Relaxed crystal structures

FeCoB (Fmmm), relaxed in PBE:
{"group": "Fmmm", "cell": {"a": 7.035, "b": 7.199, "c": 4.19}, "sites": [["Fe", "8g", 0.1661, 0, 0], ["Co", "8h", 0, 0.3341, 0], ["B", "8f", 0.25, 0.25, 0.25]]}
